Relaxed surfaces of TeHg3I4 (I-4m2)

Miller indices refer to the conventional cell with roughly a = 4.4 Å, c = 31.6 Å. A slab's termination, or an adsorbate's site, needn't be the most stable one. Unless it was free, the lattice is the bulk crystal's, which may come from another functional.

A (001) slab (3 Hg, 4 I and 1 Te atoms), relaxed in r2SCAN+rVV10 with the first 2 atoms held:
8
Lattice="4.4758 0 0 0 4.4758 0 0 0 27.2946" pbc="T T F"
I 0 0 13.307
Hg 0 2.238 15.066
I 0 0 7.121
Hg 0 2.238 8.855
I 2.238 2.238 10.583
Te 2.238 2.238 16.732
Hg 2.238 0 18.398
I 0 0 20.163

A (001) slab (6 Hg, 8 I and 2 Te atoms), relaxed in r2SCAN+rVV10:
16
Lattice="6.3297 0 0 0 6.3297 0 0 0 30.0056" pbc="T T F"
I 6.079 3.411 8.553
I 3.416 6.083 8.553
Hg 1.582 1.582 8.658
I 0.034 0.011 11.579
I 3.131 3.154 11.579
Hg 4.747 4.747 13.292
Hg 1.582 1.582 13.383
Te 3.198 0 15.003
Te 6.296 3.165 15.003
Hg 1.582 4.747 16.623
Hg 4.747 1.582 16.713
I 3.131 3.176 18.426
I 0.034 6.319 18.426
Hg 1.582 4.747 21.347
I 3.416 0.247 21.453
I 6.079 2.918 21.453

A (118) slab (15 Hg, 20 I and 5 Te atoms), relaxed in r2SCAN+rVV10 with the first 14 atoms held:
40
Lattice="6.3297 0 0 3.1649 20.1881 0 0 0 25.8412" pbc="T T F"
Te 3.165 4.311 10.987
Hg 1.582 2.022 11.175
I 6.33 19.848 11.305
I 6.33 15.751 12.071
Hg 4.747 13.413 12.22
I 6.33 11.074 12.369
I 6.33 6.978 13.134
Hg 4.747 4.616 13.264
Te 6.33 2.326 13.452
Hg 4.747 0.037 13.641
I 3.165 17.863 13.771
I 3.165 13.767 14.536
Hg 7.912 11.428 14.685
I 3.165 9.09 14.834
I 6.087 20.096 6.977
Hg 6.009 17.587 7.648
I 6.166 14.965 7.803
I 6.254 11.115 7.979
Te 6.652 6.505 8.166
I 6.208 1.825 8.909
Hg 5.324 8.778 8.925
Hg 5.249 4.49 9.231
I 3.059 17.817 9.286
I 3.069 12.924 10.002
Hg 8.307 15.444 10.044
Hg 1.52 6.609 10.703
I 3.167 8.962 10.699
I 3.25 5.005 15.665
Te 2.992 0.426 15.78
Hg 1.39 2.958 15.784
Hg 4.747 18.203 16.169
I 6.361 15.873 16.313
Hg 5.449 9.146 16.572
I 6.129 11.772 16.867
I 6.303 6.827 17.49
Hg 8.159 20.115 17.479
I 6.254 2.637 18.118
Hg 8.654 16.025 18.092
Te 3.472 18.402 18.696
I 2.913 13.538 18.827

A (110) slab (24 Hg, 32 I and 8 Te atoms), relaxed in r2SCAN+rVV10 with the first 26 atoms held:
64
Lattice="12.6595 0 0 -3.1649 15.7256 0 0 0 26.9395" pbc="T T F"
Te 3.165 0 11.887
Te 9.495 0 11.887
I 0 3.424 11.887
I 6.33 3.424 11.887
I 3.165 6.135 11.887
I 9.495 6.135 11.887
I 0 9.591 11.887
I 6.33 9.591 11.887
I 3.165 12.302 11.887
I 9.495 12.302 11.887
Hg 4.747 1.665 13.47
Hg 11.077 1.665 13.47
Hg -1.582 7.863 13.47
Hg 4.747 7.863 13.47
Hg -1.582 14.06 13.47
Hg 4.747 14.06 13.47
Te 0 0 15.052
Te 6.33 0 15.052
I 3.165 3.424 15.052
I 9.495 3.424 15.052
I 0 6.135 15.052
I 6.33 6.135 15.052
I 3.165 9.591 15.052
I 9.495 9.591 15.052
I 0 12.302 15.052
I 6.33 12.302 15.052
I 9.474 9.834 8.391
Te -0.013 0.139 8.459
Te 6.156 0.312 8.468
I 7.153 6.049 8.543
Hg -1.301 14.015 8.517
Hg 4.877 14.2 8.453
I 9.909 2.899 8.63
I -0.221 6.229 8.637
I 0.618 12.198 8.572
I 6.701 12.299 8.596
I 3.492 3.126 8.699
I 3.339 9.184 8.682
Hg 9.942 7.461 9.506
Hg 5.725 8.024 9.634
Hg 1.6 1.795 10.159
Hg 7.915 1.797 10.167
Hg 1.422 7.732 10.295
Hg 1.975 14.426 10.462
Hg 8.282 14.417 10.459
Hg 1.943 1.319 16.48
Hg 8.312 1.293 16.479
Hg 7.73 8.01 16.641
Hg 7.942 13.904 16.782
Hg 1.563 13.963 16.77
Hg -0.653 7.67 17.323
Hg 3.579 8.254 17.423
I 9.629 6.509 18.249
I 0.394 3.464 18.346
I 6.097 9.503 18.302
I 3.481 12.708 18.291
I 9.938 12.766 18.271
Hg 5.002 1.695 18.441
I 6.938 3.495 18.369
I 0.805 9.637 18.39
Hg 11.238 1.553 18.466
Te 6.2 15.428 18.467
Te -0.054 15.584 18.49
I 3.215 5.884 18.578

A (001) slab (6 Hg, 8 I and 2 Te atoms), relaxed in r2SCAN+rVV10 with the first 9 atoms held:
16
Lattice="4.4758 0 0 0 4.4758 0 0 0 43.0202" pbc="T T F"
I 0 0 13.307
Hg 0 2.238 15.066
Te 2.238 2.238 16.731
Hg 2.238 0 18.396
I 0 0 20.155
I 2.238 2.238 22.866
Hg 2.238 0 24.594
I 0 0 26.322
I 2.238 2.238 29.033
I 0 0 7.121
Hg 0 2.238 8.855
I 2.238 2.238 10.583
Hg 2.238 0 30.791
Te 0 0 32.458
Hg 0 2.238 34.124
I 2.238 2.238 35.889
